Relaxed structures: P42/mnm TaO2(110) on Fm-3m HoS(100)

3 cells of TaO2(110) on 4 of HoS(100), with [1-11] along [011]; the film is strained by +4.1% and −4.4% in the plane and −0.1% along its normal. The learned potential PET-MAD placed the film on the substrate, for up to three pairs of terminations. DFT then relaxed up to 6 Å on each side of the interface, with the rest of the substrate held and the rest of the film rigid, and the same atoms of each slab alone.

The interface (20 Ho, 48 O, 20 S and 24 Ta atoms), relaxed in r2SCAN+rVV10:
112
Lattice="-7.7177 0 0 -3.8588 -7.7177 0 0 0 40.32" pbc="T T F"
S -9.648 -5.786 6.8
S -5.789 -5.786 6.8
S -5.789 -1.927 6.8
S -1.93 -1.927 6.8
Ho -7.718 -7.716 7.115
Ho -3.859 -7.716 7.115
Ho -7.718 -3.857 7.115
Ho -3.859 -3.857 7.115
S -7.719 -7.717 9.749
S -3.86 -7.717 9.749
Ho -9.647 -5.788 9.677
Ho -5.788 -5.788 9.677
S -7.719 -3.858 9.749
S -3.86 -3.858 9.749
Ho -5.788 -1.93 9.677
Ho -1.929 -1.93 9.677
S -9.647 -5.788 12.466
S -5.788 -5.788 12.466
Ho -7.718 -3.859 12.466
Ho -3.859 -3.859 12.466
S -5.788 -1.929 12.466
S -1.929 -1.929 12.466
Ho -3.859 0 12.466
Ho 0 0 12.466
Ho -5.808 -5.792 15.136
Ho -5.8 -1.941 15.141
Ho -9.631 -5.789 15.213
S -7.729 -3.859 15.214
Ho -1.93 -1.922 15.162
S -11.571 -7.712 15.32
S -3.856 -3.87 15.326
S -3.874 -0.007 15.254
S -5.825 -5.835 17.764
S -5.819 -1.929 17.812
S -2.006 -1.909 17.848
S -9.564 -5.774 18.039
Ho -3.971 -3.903 18.369
Ho -0.058 -0.1 18.465
Ho -3.848 -0.014 18.699
Ho -7.499 -3.705 19.304
O -3.951 -6.373 20.174
O -5.509 -4.032 20.201
O -2.864 -3.565 20.204
O -7.803 -1.596 20.222
O -6.972 -6.59 20.388
O -4.31 -1.353 20.361
O -8.42 -4.269 21.185
Ta -10.259 -5.263 21.371
Ta -5.527 -5.704 21.541
O -9.429 -7.147 21.607
Ta -4.349 -3.045 21.619
Ta -1.614 -2.534 21.728
O -1.83 -0.58 21.73
Ta -7.518 -0.044 21.786
Ta -3.76 -0.245 21.981
O -5.504 -4.191 22.924
O -6.786 -6.369 22.974
O -4.895 -1.659 22.966
O -10.078 -5.355 23.432
O -8.809 -2.713 23.571
O -7.504 -0.303 23.684
Ta -6.997 -6.752 24.91
Ta -5.702 -4.167 24.938
Ta -4.285 -1.384 24.875
Ta -10.762 -6.481 24.977
O -7.622 -4.719 25.033
Ta -9.579 -4.138 24.964
O -3.743 -3.361 24.98
O -9.011 -7.33 25.101
O -4.997 -6.026 25.087
O -6.273 -2.285 25.092
Ta -8.158 -1.551 25.147
O -2.272 -0.883 25.078
O -10.129 -5.369 26.486
O -8.842 -2.796 26.486
O -7.556 -0.224 26.486
O -6.914 -6.653 26.995
O -5.628 -4.081 26.995
O -4.342 -1.508 26.995
Ta -6.275 -5.367 28.429
Ta -4.989 -2.795 28.429
Ta -3.703 -0.222 28.429
Ta -10.133 -5.364 28.516
Ta -8.847 -2.792 28.516
Ta -7.561 -0.219 28.516
O -9.441 -7.287 28.566
O -4.394 -6.015 28.577
O -8.155 -4.714 28.566
O -3.108 -3.443 28.577
O -6.869 -2.142 28.566
O -1.822 -0.87 28.577
O -6.922 -6.648 29.954
O -5.636 -4.076 29.954
O -4.349 -1.503 29.954
O -10.12 -5.373 30.651
O -8.833 -2.8 30.651
O -7.547 -0.228 30.651
Ta -6.917 -6.663 31.804
Ta -5.631 -4.09 31.804
Ta -4.345 -1.518 31.804
Ta -10.765 -6.66 32.142
Ta -9.479 -4.087 32.142
Ta -8.193 -1.515 32.142
O -8.818 -7.384 32.285
O -4.998 -5.94 32.256
O -7.532 -4.811 32.285
O -3.712 -3.367 32.256
O -6.246 -2.239 32.285
O -2.426 -0.794 32.256
O -10.13 -5.369 33.386
O -8.844 -2.796 33.386
O -7.558 -0.223 33.386

The strained slab of P42/mnm TaO2(110) alone (48 O and 24 Ta atoms), relaxed in r2SCAN+rVV10:
72
Lattice="-7.7177 0 0 -3.8588 -7.7177 0 0 0 26.88" pbc="T T F"
O -6.85 -6.565 6.867
O -5.397 -3.992 6.924
O -2.548 -3.542 6.894
O -4.335 -1.448 6.921
O -7.108 -1.853 7.847
O -4.199 -6.073 7.977
Ta -6.31 -5.183 7.981
O -8.094 -4.423 8.046
O -1.519 -0.617 8.042
Ta -1.319 -2.597 8.145
Ta -3.476 -0.32 8.086
O -9.348 -7.117 8.204
Ta -10.092 -5.058 8.185
Ta -4.211 -3.018 8.185
Ta -7.262 -0.089 8.414
O -6.79 -6.527 9.538
O -5.439 -4.036 9.553
O -4.271 -1.476 9.622
O -8.729 -2.638 10.127
O -10.066 -5.268 10.152
O -7.399 -0.157 10.299
Ta -6.792 -6.527 11.536
O -8.816 -7.243 11.622
O -4.798 -5.918 11.634
O -7.575 -4.626 11.606
Ta -5.62 -4.101 11.556
Ta -9.457 -3.938 11.617
Ta -4.149 -1.307 11.593
O -2.198 -0.756 11.636
Ta -10.617 -6.439 11.693
O -3.655 -3.275 11.661
O -6.117 -2.122 11.658
Ta -8.065 -1.537 11.688
O -10.014 -5.268 13.13
O -8.728 -2.695 13.13
O -7.441 -0.122 13.13
O -6.799 -6.552 13.638
O -5.513 -3.979 13.638
O -4.227 -1.407 13.638
Ta -6.161 -5.266 15.072
Ta -4.874 -2.693 15.072
Ta -3.588 -0.121 15.072
O -9.326 -7.185 15.209
O -4.279 -5.914 15.22
Ta -10.018 -5.263 15.159
O -8.04 -4.613 15.209
O -2.993 -3.341 15.22
Ta -8.732 -2.69 15.159
O -6.754 -2.04 15.209
O -1.707 -0.769 15.22
Ta -7.446 -0.118 15.159
O -6.807 -6.547 16.598
O -5.521 -3.974 16.598
O -4.235 -1.402 16.598
O -10.005 -5.272 17.294
O -8.719 -2.699 17.294
O -7.432 -0.127 17.294
Ta -6.803 -6.562 18.447
Ta -5.516 -3.989 18.447
Ta -4.23 -1.416 18.447
Ta -10.65 -6.558 18.785
Ta -9.364 -3.986 18.785
Ta -8.078 -1.413 18.785
O -8.704 -7.282 18.928
O -4.883 -5.838 18.899
O -7.417 -4.71 18.928
O -3.597 -3.266 18.899
O -6.131 -2.137 18.928
O -2.311 -0.693 18.899
O -10.016 -5.267 20.03
O -8.729 -2.695 20.03
O -7.443 -0.122 20.03
